Relaxed surfaces of Ni5CGa2 (Cmm2)

Miller indices refer to the conventional cell with roughly a = 7.4 Å, b = 7.4 Å, c = 25.1 Å. A slab's termination, or an adsorbate's site, needn't be the most stable one. Unless it was free, the lattice is the bulk crystal's, which may come from another functional.

A (001) slab with CO2H added as an adsorbate (9 C, 16 Ga, 1 H, 40 Ni and 2 O atoms), relaxed in RPBE with the first 54 atoms held:
68
Lattice="5.3191 0 0 0.0116 5.3191 0 0 0 38.493" pbc="T T F"
C 1.33 1.328 6.003
C 4 3.992 6.003
Ni 2.66 0 6.203
Ni 0.006 2.66 6.203
Ni 0 0 6.287
Ni 2.665 2.66 6.26
Ga 3.978 1.344 7.929
Ga 1.352 3.975 7.929
Ni 1.339 1.336 8.027
Ni 3.992 3.983 8.027
Ni 0 0 9.799
Ga 2.66 0 9.915
Ga 0.006 2.66 9.915
Ni 2.665 2.66 9.862
C 0 0 11.687
Ni 1.346 1.343 11.666
Ni 3.982 1.34 11.711
Ni 1.348 3.98 11.711
Ni 3.985 3.976 11.666
Ga 2.66 0 13.511
Ga 0.006 2.66 13.511
Ni 2.665 2.66 13.45
Ni 0 0 13.563
Ni 1.322 1.32 15.327
Ni 4.004 1.318 15.323
C 2.665 2.66 15.327
Ni 1.327 4.001 15.323
Ni 4.008 4 15.327
Ni 0 0 17.085
Ga 2.66 0 17.158
Ga 0.006 2.66 17.158
Ni 2.665 2.66 17.196
C 0 0 18.955
Ni 1.347 1.344 18.995
Ni 3.976 1.346 18.987
Ni 1.355 3.973 18.987
Ni 3.984 3.976 18.995
Ni 0 0 20.812
Ga 2.66 0 20.847
Ga 0.006 2.66 20.847
Ga 2.665 2.66 20.812
Ni 1.328 1.326 22.573
Ni 3.994 1.328 22.566
Ni 1.337 3.991 22.566
Ni 4.002 3.994 22.573
Ga 0 0 24.35
Ga 2.66 0 24.298
Ga 0.006 2.66 24.298
Ni 2.665 2.66 24.31
Ni 1.318 1.315 26.126
Ni 4.013 4.004 26.126
Ni 4.006 1.316 26.196
C 2.665 2.66 26.153
Ni 1.325 4.003 26.196
Ga 2.659 0.003 28.01
Ga 0.006 2.659 28.002
Ni 2.664 2.657 28.01
Ni 5.33 5.316 27.972
Ni 1.341 1.354 29.763
Ni 3.983 1.358 29.755
Ni 1.349 3.977 29.757
Ni 3.984 3.979 29.765
C 5.317 0.003 29.912
C 2.666 2.693 30.544
C 2.654 2.46 32.05
H 2.661 4.377 32.421
O 2.644 1.321 32.511
O 2.649 3.514 32.887

A (001) slab with CO2H added as an adsorbate (9 C, 16 Ga, 1 H, 40 Ni and 2 O atoms), relaxed in RPBE with the first 54 atoms held:
68
Lattice="5.3191 0 0 0.0116 5.3191 0 0 0 38.493" pbc="T T F"
C 2.665 2.66 5.896
C 0 0 6.01
Ni 1.337 1.334 6.218
Ni 3.988 1.334 6.228
Ni 1.343 3.985 6.228
Ni 3.993 3.985 6.218
Ni 0 0 7.989
Ga 2.66 0 7.992
Ga 0.006 2.66 7.992
Ni 2.665 2.66 7.956
Ni 4.006 1.316 9.797
C 2.665 2.66 9.84
Ni 1.325 4.003 9.797
Ni 1.318 1.315 9.867
Ni 4.013 4.004 9.867
Ga 0 0 11.643
Ga 2.66 0 11.695
Ga 0.006 2.66 11.695
Ni 2.665 2.66 11.683
Ni 1.328 1.326 13.42
Ni 3.994 1.328 13.427
Ni 1.337 3.991 13.427
Ni 4.002 3.994 13.42
Ga 2.66 0 15.146
Ga 0.006 2.66 15.146
Ni 0 0 15.181
Ga 2.665 2.66 15.181
C 0 0 17.038
Ni 1.347 1.344 16.998
Ni 3.976 1.346 17.006
Ni 1.355 3.973 17.006
Ni 3.984 3.976 16.998
Ga 2.66 0 18.835
Ga 0.006 2.66 18.835
Ni 2.665 2.66 18.797
Ni 0 0 18.908
Ni 1.322 1.32 20.666
Ni 4.004 1.318 20.67
C 2.665 2.66 20.666
Ni 1.327 4.001 20.67
Ni 4.008 4 20.666
Ni 0 0 22.431
Ga 2.66 0 22.482
Ga 0.006 2.66 22.482
Ni 2.665 2.66 22.543
C 0 0 24.306
Ni 1.346 1.343 24.327
Ni 3.982 1.34 24.282
Ni 1.348 3.98 24.282
Ni 3.985 3.976 24.327
Ga 2.66 0 26.078
Ga 0.006 2.66 26.078
Ni 2.665 2.66 26.131
Ni 0 0 26.194
Ni 3.994 3.976 27.909
Ni 1.34 1.329 27.966
Ga 3.981 1.343 28.094
Ga 1.352 3.975 28.085
Ni 5.312 5.298 29.745
Ni 2.684 2.687 29.759
Ni 5.315 2.683 29.806
Ni 2.686 5.301 29.81
C 1.333 1.327 29.933
C 4.004 4.02 30.581
C 4.031 3.789 32.084
H 4.031 0.385 32.46
O 4.04 2.647 32.543
O 4.052 4.84 32.925

A (001) slab with CO2H added as an adsorbate (9 C, 16 Ga, 1 H, 40 Ni and 2 O atoms), relaxed in RPBE with the first 54 atoms held:
68
Lattice="5.3191 0 0 0.0116 5.3191 0 0 0 38.493" pbc="T T F"
C 1.33 1.328 6.003
C 4 3.992 6.003
Ni 2.66 0 6.203
Ni 0.006 2.66 6.203
Ni 0 0 6.287
Ni 2.665 2.66 6.26
Ga 3.978 1.344 7.929
Ga 1.352 3.975 7.929
Ni 1.339 1.336 8.027
Ni 3.992 3.983 8.027
Ni 0 0 9.799
Ga 2.66 0 9.915
Ga 0.006 2.66 9.915
Ni 2.665 2.66 9.862
C 0 0 11.687
Ni 1.346 1.343 11.666
Ni 3.982 1.34 11.711
Ni 1.348 3.98 11.711
Ni 3.985 3.976 11.666
Ga 2.66 0 13.511
Ga 0.006 2.66 13.511
Ni 2.665 2.66 13.45
Ni 0 0 13.563
Ni 1.322 1.32 15.327
Ni 4.004 1.318 15.323
C 2.665 2.66 15.327
Ni 1.327 4.001 15.323
Ni 4.008 4 15.327
Ni 0 0 17.085
Ga 2.66 0 17.158
Ga 0.006 2.66 17.158
Ni 2.665 2.66 17.196
C 0 0 18.955
Ni 1.347 1.344 18.995
Ni 3.976 1.346 18.987
Ni 1.355 3.973 18.987
Ni 3.984 3.976 18.995
Ni 0 0 20.812
Ga 2.66 0 20.847
Ga 0.006 2.66 20.847
Ga 2.665 2.66 20.812
Ni 1.328 1.326 22.573
Ni 3.994 1.328 22.566
Ni 1.337 3.991 22.566
Ni 4.002 3.994 22.573
Ga 0 0 24.35
Ga 2.66 0 24.298
Ga 0.006 2.66 24.298
Ni 2.665 2.66 24.31
Ni 1.318 1.315 26.126
Ni 4.013 4.004 26.126
Ni 4.006 1.316 26.196
C 2.665 2.66 26.153
Ni 1.325 4.003 26.196
Ga 0.013 2.678 27.997
Ni 2.631 2.694 28.017
Ni 0.022 5.311 27.965
Ga 2.653 5.313 27.997
Ni 1.344 1.344 29.744
Ni 3.976 1.348 29.7
Ni 3.984 3.982 29.74
Ni 1.322 4.003 29.829
C 5.292 0.029 29.901
C 2.716 2.612 30.481
C 2.459 2.886 31.929
O 1.59 3.717 32.237
H 3.794 1.643 32.489
O 3.149 2.254 32.896

A (001) slab (8 C, 16 Ga and 40 Ni atoms), relaxed in RPBE with the first 54 atoms held:
64
Lattice="5.3191 0 0 0.0116 5.3191 0 0 0 38.493" pbc="T T F"
C 1.33 1.328 6.003
C 4 3.992 6.003
Ni 2.66 0 6.203
Ni 0.006 2.66 6.203
Ni 0 0 6.287
Ni 2.665 2.66 6.26
Ga 3.978 1.344 7.929
Ga 1.352 3.975 7.929
Ni 1.339 1.336 8.027
Ni 3.992 3.983 8.027
Ni 0 0 9.799
Ga 2.66 0 9.915
Ga 0.006 2.66 9.915
Ni 2.665 2.66 9.862
C 0 0 11.687
Ni 1.346 1.343 11.666
Ni 3.982 1.34 11.711
Ni 1.348 3.98 11.711
Ni 3.985 3.976 11.666
Ga 2.66 0 13.511
Ga 0.006 2.66 13.511
Ni 2.665 2.66 13.45
Ni 0 0 13.563
Ni 1.322 1.32 15.327
Ni 4.004 1.318 15.323
C 2.665 2.66 15.327
Ni 1.327 4.001 15.323
Ni 4.008 4 15.327
Ni 0 0 17.085
Ga 2.66 0 17.158
Ga 0.006 2.66 17.158
Ni 2.665 2.66 17.196
C 0 0 18.955
Ni 1.347 1.344 18.995
Ni 3.976 1.346 18.987
Ni 1.355 3.973 18.987
Ni 3.984 3.976 18.995
Ni 0 0 20.812
Ga 2.66 0 20.847
Ga 0.006 2.66 20.847
Ga 2.665 2.66 20.812
Ni 1.328 1.326 22.573
Ni 3.994 1.328 22.566
Ni 1.337 3.991 22.566
Ni 4.002 3.994 22.573
Ga 0 0 24.35
Ga 2.66 0 24.298
Ga 0.006 2.66 24.298
Ni 2.665 2.66 24.31
Ni 1.318 1.315 26.126
Ni 4.013 4.004 26.126
Ni 4.006 1.316 26.196
C 2.665 2.66 26.153
Ni 1.325 4.003 26.196
Ni 0 0 28.009
Ga 2.66 0 28.001
Ga 0.006 2.66 28.001
Ni 2.665 2.66 28.038
Ni 1.337 1.336 29.777
Ni 3.988 1.335 29.768
Ni 1.343 3.985 29.768
Ni 3.993 3.985 29.778
C 0 0.001 29.989
C 2.665 2.66 30.1

A (001) slab with CO2H added as an adsorbate (9 C, 16 Ga, 1 H, 40 Ni and 2 O atoms), relaxed in RPBE with the first 54 atoms held:
68
Lattice="5.3191 0 0 0.0116 5.3191 0 0 0 38.493" pbc="T T F"
C 2.665 2.66 5.896
C 0 0 6.01
Ni 1.337 1.334 6.218
Ni 3.988 1.334 6.228
Ni 1.343 3.985 6.228
Ni 3.993 3.985 6.218
Ni 0 0 7.989
Ga 2.66 0 7.992
Ga 0.006 2.66 7.992
Ni 2.665 2.66 7.956
Ni 4.006 1.316 9.797
C 2.665 2.66 9.84
Ni 1.325 4.003 9.797
Ni 1.318 1.315 9.867
Ni 4.013 4.004 9.867
Ga 0 0 11.643
Ga 2.66 0 11.695
Ga 0.006 2.66 11.695
Ni 2.665 2.66 11.683
Ni 1.328 1.326 13.42
Ni 3.994 1.328 13.427
Ni 1.337 3.991 13.427
Ni 4.002 3.994 13.42
Ga 2.66 0 15.146
Ga 0.006 2.66 15.146
Ni 0 0 15.181
Ga 2.665 2.66 15.181
C 0 0 17.038
Ni 1.347 1.344 16.998
Ni 3.976 1.346 17.006
Ni 1.355 3.973 17.006
Ni 3.984 3.976 16.998
Ga 2.66 0 18.835
Ga 0.006 2.66 18.835
Ni 2.665 2.66 18.797
Ni 0 0 18.908
Ni 1.322 1.32 20.666
Ni 4.004 1.318 20.67
C 2.665 2.66 20.666
Ni 1.327 4.001 20.67
Ni 4.008 4 20.666
Ni 0 0 22.431
Ga 2.66 0 22.482
Ga 0.006 2.66 22.482
Ni 2.665 2.66 22.543
C 0 0 24.306
Ni 1.346 1.343 24.327
Ni 3.982 1.34 24.282
Ni 1.348 3.98 24.282
Ni 3.985 3.976 24.327
Ga 2.66 0 26.078
Ga 0.006 2.66 26.078
Ni 2.665 2.66 26.131
Ni 0 0 26.194
Ni 1.458 1.333 27.985
Ni 3.887 3.982 27.963
Ga 3.925 1.372 28.091
Ga 1.399 3.944 28.081
Ni 5.319 5.317 29.567
Ni 5.32 2.655 29.682
C 1.295 1.312 29.908
C 4.017 3.99 29.883
Ni 2.633 2.668 30.121
Ni 2.634 5.281 30.097
O 2.546 2.844 32.118
O 2.55 5.133 32.096
C 2.544 3.994 32.65
H 2.531 4.005 33.759

A (001) slab with CO2H added as an adsorbate (9 C, 16 Ga, 1 H, 40 Ni and 2 O atoms), relaxed in RPBE with the first 54 atoms held:
68
Lattice="5.3191 0 0 0.0116 5.3191 0 0 0 38.493" pbc="T T F"
C 1.33 1.328 6.003
C 4 3.992 6.003
Ni 2.66 0 6.203
Ni 0.006 2.66 6.203
Ni 0 0 6.287
Ni 2.665 2.66 6.26
Ga 3.978 1.344 7.929
Ga 1.352 3.975 7.929
Ni 1.339 1.336 8.027
Ni 3.992 3.983 8.027
Ni 0 0 9.799
Ga 2.66 0 9.915
Ga 0.006 2.66 9.915
Ni 2.665 2.66 9.862
C 0 0 11.687
Ni 1.346 1.343 11.666
Ni 3.982 1.34 11.711
Ni 1.348 3.98 11.711
Ni 3.985 3.976 11.666
Ga 2.66 0 13.511
Ga 0.006 2.66 13.511
Ni 2.665 2.66 13.45
Ni 0 0 13.563
Ni 1.322 1.32 15.327
Ni 4.004 1.318 15.323
C 2.665 2.66 15.327
Ni 1.327 4.001 15.323
Ni 4.008 4 15.327
Ni 0 0 17.085
Ga 2.66 0 17.158
Ga 0.006 2.66 17.158
Ni 2.665 2.66 17.196
C 0 0 18.955
Ni 1.347 1.344 18.995
Ni 3.976 1.346 18.987
Ni 1.355 3.973 18.987
Ni 3.984 3.976 18.995
Ni 0 0 20.812
Ga 2.66 0 20.847
Ga 0.006 2.66 20.847
Ga 2.665 2.66 20.812
Ni 1.328 1.326 22.573
Ni 3.994 1.328 22.566
Ni 1.337 3.991 22.566
Ni 4.002 3.994 22.573
Ga 0 0 24.35
Ga 2.66 0 24.298
Ga 0.006 2.66 24.298
Ni 2.665 2.66 24.31
Ni 1.318 1.315 26.126
Ni 4.013 4.004 26.126
Ni 4.006 1.316 26.196
C 2.665 2.66 26.153
Ni 1.325 4.003 26.196
Ga 2.672 0.015 27.969
Ga 0.061 2.671 27.968
Ni 5.212 5.303 28.011
Ni 2.942 2.676 28.083
Ni 1.453 4.002 29.644
Ni 1.242 1.348 29.652
C 0.035 5.232 29.89
C 2.639 2.566 30
Ni 3.815 1.031 30.145
Ni 4.136 3.733 30.161
O 3.678 0.797 32.134
O 4.217 3.886 32.148
C 3.961 5.006 32.685
H 3.973 5.015 33.793

A (001) slab with CO2H added as an adsorbate (9 C, 16 Ga, 1 H, 40 Ni and 2 O atoms), relaxed in RPBE with the first 54 atoms held:
68
Lattice="5.3191 0 0 0.0116 5.3191 0 0 0 38.493" pbc="T T F"
C 2.665 2.66 5.896
C 0 0 6.01
Ni 1.337 1.334 6.218
Ni 3.988 1.334 6.228
Ni 1.343 3.985 6.228
Ni 3.993 3.985 6.218
Ni 0 0 7.989
Ga 2.66 0 7.992
Ga 0.006 2.66 7.992
Ni 2.665 2.66 7.956
Ni 4.006 1.316 9.797
C 2.665 2.66 9.84
Ni 1.325 4.003 9.797
Ni 1.318 1.315 9.867
Ni 4.013 4.004 9.867
Ga 0 0 11.643
Ga 2.66 0 11.695
Ga 0.006 2.66 11.695
Ni 2.665 2.66 11.683
Ni 1.328 1.326 13.42
Ni 3.994 1.328 13.427
Ni 1.337 3.991 13.427
Ni 4.002 3.994 13.42
Ga 2.66 0 15.146
Ga 0.006 2.66 15.146
Ni 0 0 15.181
Ga 2.665 2.66 15.181
C 0 0 17.038
Ni 1.347 1.344 16.998
Ni 3.976 1.346 17.006
Ni 1.355 3.973 17.006
Ni 3.984 3.976 16.998
Ga 2.66 0 18.835
Ga 0.006 2.66 18.835
Ni 2.665 2.66 18.797
Ni 0 0 18.908
Ni 1.322 1.32 20.666
Ni 4.004 1.318 20.67
C 2.665 2.66 20.666
Ni 1.327 4.001 20.67
Ni 4.008 4 20.666
Ni 0 0 22.431
Ga 2.66 0 22.482
Ga 0.006 2.66 22.482
Ni 2.665 2.66 22.543
C 0 0 24.306
Ni 1.346 1.343 24.327
Ni 3.982 1.34 24.282
Ni 1.348 3.98 24.282
Ni 3.985 3.976 24.327
Ga 2.66 0 26.078
Ga 0.006 2.66 26.078
Ni 2.665 2.66 26.131
Ni 0 0 26.194
Ni 3.96 4.008 27.891
Ni 1.356 1.315 27.966
Ga 3.956 1.323 28.098
Ga 1.367 4.002 28.098
Ni 2.683 2.69 29.742
Ni 5.3 2.682 29.75
Ni 5.295 5.299 29.722
C 1.304 1.353 29.907
Ni 2.676 5.311 29.989
C 4.038 3.953 30.551
O 4.159 3.841 32.017
O 2.539 0.107 32.313
C 3.365 4.62 32.754
H 3.537 4.447 33.83
